Relaxed point defects in ZrInAu (F-43m)

Each is one defect in a periodic cell, named by the atoms that it adds and removes. Nearby atoms may have rearranged, and its site needn't be the most stable one. Unless it was free, the lattice is the bulk crystal's, which may come from another functional.

One In vacancy (Au20In19Zr20, net moment 3 μB), relaxed in r2SCAN:
59
Lattice="-3.2336 6.4673 9.7009 9.7009 6.4673 3.2336 3.2336 6.4673 -9.7009" pbc="T T T"
Zr 3.246 6.476 -9.69
Au 4.864 8.097 -8.071
In 3.234 6.469 -6.456
Au 1.617 8.088 -4.851
Au 11.323 11.319 -4.853
Zr 6.467 9.7 -3.264
Zr 3.234 6.467 -3.234
In 6.455 6.47 -3.233
In 3.236 9.691 -3.231
In 9.703 9.711 -3.236
In 6.478 12.933 -3.234
Zr 9.7 12.935 -3.234
Au 1.617 4.847 -1.616
Au 4.853 8.083 -1.612
Au 1.62 11.322 -1.616
Au 8.084 11.314 -1.617
Zr 3.233 3.233 0.031
Zr 0.001 6.468 0
In 3.223 6.466 0
Zr 6.457 6.458 0.012
Zr 3.234 9.701 0.005
In 6.469 9.7 -0.006
Zr 9.701 9.699 0
In 3.245 12.937 -0.001
Zr 6.467 12.934 0.001
In 9.701 12.935 0
Zr 9.701 16.17 0
Au 4.837 4.838 1.63
Au 1.619 8.085 1.618
Au 8.083 8.08 1.62
Au 4.849 11.317 1.619
Au 8.084 14.555 1.617
Zr 0.031 3.235 3.234
Zr 3.234 6.438 3.234
In -0.001 6.465 3.222
In 6.468 6.465 3.245
Zr 0.005 9.701 3.233
In 3.234 9.701 3.234
Zr 6.462 9.701 3.234
In 9.699 9.711 3.236
In 6.467 12.936 3.223
Zr 3.234 12.964 3.234
Zr 6.437 16.169 3.233
In 9.694 16.169 3.232
Au 1.63 4.838 4.837
Au -1.616 8.08 4.847
Au 4.848 8.085 4.849
Au 1.618 11.317 4.848
Au 4.837 14.564 4.837
Au 8.079 11.319 4.853
Zr 0.011 6.458 6.455
In -0.002 9.7 6.474
Zr 3.233 9.701 6.462
In 6.474 9.701 6.469
Zr 6.455 12.943 6.457
Au 1.614 8.083 8.079
Au 4.847 11.322 8.083
In 3.232 9.691 9.699
In 6.467 12.935 9.701
